Relaxed surfaces of AsCu3Te4 (P63mc)

Miller indices refer to the conventional cell with roughly a = 8.4 Å, c = 7.0 Å. A slab's termination, or an adsorbate's site, needn't be the most stable one. Unless it was free, the lattice is the bulk crystal's, which may come from another functional.

A (11-20) slab with H added as an adsorbate (4 As, 12 Cu, 1 H and 16 Te atoms), relaxed in RPBE with the first 18 atoms held:
33
Lattice="7.0919 0 0 0 14.8779 0 0 0 22.8758" pbc="T T F"
Te 3.207 6.798 6.041
Te 6.753 8.08 6.041
Cu 1.049 6.339 7.377
Cu 4.595 8.538 7.377
Cu 3.39 5.014 7.884
Cu 6.936 9.864 7.884
As 0.015 2.333 7.996
Te 2.648 2.512 8.046
Te 6.194 12.366 8.046
As 3.561 12.545 7.996
Te 6.16 4.816 8.117
Te 2.614 10.062 8.117
Te 2.603 6.255 10.09
Te 6.149 8.622 10.09
Cu 3.539 1.247 10.175
Cu 7.085 6.192 10.201
Cu 3.539 8.686 10.201
Cu 7.085 13.631 10.175
Te 6.194 1.236 10.314
Te 2.627 13.662 10.264
Te 2.57 2.587 12.192
Te 6.072 12.365 12.232
Cu 3.48 12.173 12.263
Cu 7.053 2.628 12.388
As 3.518 5.096 12.413
Te 6.154 5.068 12.366
Te 2.567 9.779 12.385
As 7.023 9.831 12.415
Cu 0 14.151 13.808
Cu 3.798 1.084 13.882
Te 2.526 13.765 14.132
Te 6.163 1.497 14.534
H 2.777 13.144 15.68

A (11-20) slab with H added as an adsorbate (4 As, 12 Cu, 1 H and 16 Te atoms), relaxed in RPBE with the first 18 atoms held:
33
Lattice="7.0919 0 0 0 14.8779 0 0 0 22.8758" pbc="T T F"
Te 3.207 6.798 6.041
Te 6.753 8.08 6.041
Cu 1.049 6.339 7.377
Cu 4.595 8.538 7.377
Cu 3.39 5.014 7.884
Cu 6.936 9.864 7.884
As 0.015 2.333 7.996
Te 2.648 2.512 8.046
Te 6.194 12.366 8.046
As 3.561 12.545 7.996
Te 6.16 4.816 8.117
Te 2.614 10.062 8.117
Te 2.603 6.255 10.09
Te 6.149 8.622 10.09
Cu 3.539 1.247 10.175
Cu 7.085 6.192 10.201
Cu 3.539 8.686 10.201
Cu 7.085 13.631 10.175
Te 6.195 1.23 10.307
Te 2.631 13.661 10.283
Cu 3.588 12.012 12.037
Te 2.57 2.535 12.22
Te 6.131 12.365 12.248
Cu 7.055 2.638 12.361
As 3.507 5.069 12.408
Te 6.148 5.075 12.356
Te 2.563 9.721 12.42
As 7.018 9.811 12.419
H 2.885 12.708 13.691
Cu 7.029 14.174 13.841
Cu 3.613 0.886 13.948
Te 6.005 1.517 14.421
Te 2.266 13.831 14.871

A (11-20) slab (4 As, 12 Cu and 16 Te atoms), relaxed in RPBE with the first 18 atoms held:
32
Lattice="7.0919 0 0 0 14.8779 0 0 0 22.8758" pbc="T T F"
Te 3.207 6.798 6.041
Te 6.753 8.08 6.041
Cu 1.049 6.339 7.377
Cu 4.595 8.538 7.377
Cu 3.39 5.014 7.884
Cu 6.936 9.864 7.884
As 0.015 2.333 7.996
Te 2.648 2.512 8.046
Te 6.194 12.366 8.046
As 3.561 12.545 7.996
Te 6.16 4.816 8.117
Te 2.614 10.062 8.117
Te 2.603 6.255 10.09
Te 6.149 8.622 10.09
Cu 3.539 1.247 10.175
Cu 7.085 6.192 10.201
Cu 3.539 8.686 10.201
Cu 7.085 13.631 10.175
Te 6.194 1.23 10.3
Te 2.64 13.655 10.292
Te 2.556 2.546 12.21
Te 6.031 12.303 12.16
Cu 3.426 12.247 12.349
Cu 7.038 2.638 12.357
As 3.506 5.074 12.418
Te 6.142 5.071 12.363
Te 2.572 9.802 12.368
As 7.029 9.797 12.419
Cu 0.011 14.194 13.569
Cu 3.735 0.739 13.657
Te 2.384 13.602 14.282
Te 6.039 1.433 14.401

A (11-20) slab with CO added as an adsorbate (4 As, 1 C, 12 Cu, 1 O and 16 Te atoms), relaxed in RPBE with the first 18 atoms held:
34
Lattice="7.0919 0 0 0 14.8779 0 0 0 22.8758" pbc="T T F"
Te 3.207 6.798 6.041
Te 6.753 8.08 6.041
Cu 1.049 6.339 7.377
Cu 4.595 8.538 7.377
Cu 3.39 5.014 7.884
Cu 6.936 9.864 7.884
As 0.015 2.333 7.996
Te 2.648 2.512 8.046
Te 6.194 12.366 8.046
As 3.561 12.545 7.996
Te 6.16 4.816 8.117
Te 2.614 10.062 8.117
Te 2.603 6.255 10.09
Te 6.149 8.622 10.09
Cu 3.539 1.247 10.175
Cu 7.085 6.192 10.201
Cu 3.539 8.686 10.201
Cu 7.085 13.631 10.175
Te 6.192 1.229 10.299
Te 2.642 13.653 10.295
Te 2.536 2.552 12.197
Te 6.05 12.312 12.173
Cu 7.02 2.637 12.357
As 3.501 5.073 12.415
Te 6.137 5.074 12.366
Te 2.578 9.802 12.368
As 7.033 9.8 12.418
Cu 3.444 12.243 12.353
Cu 3.68 0.722 13.641
Cu 0.053 14.171 13.607
Te 2.408 13.55 14.32
Te 6.003 1.394 14.37
C 5.87 11.864 17.378
O 5.705 12.41 18.365
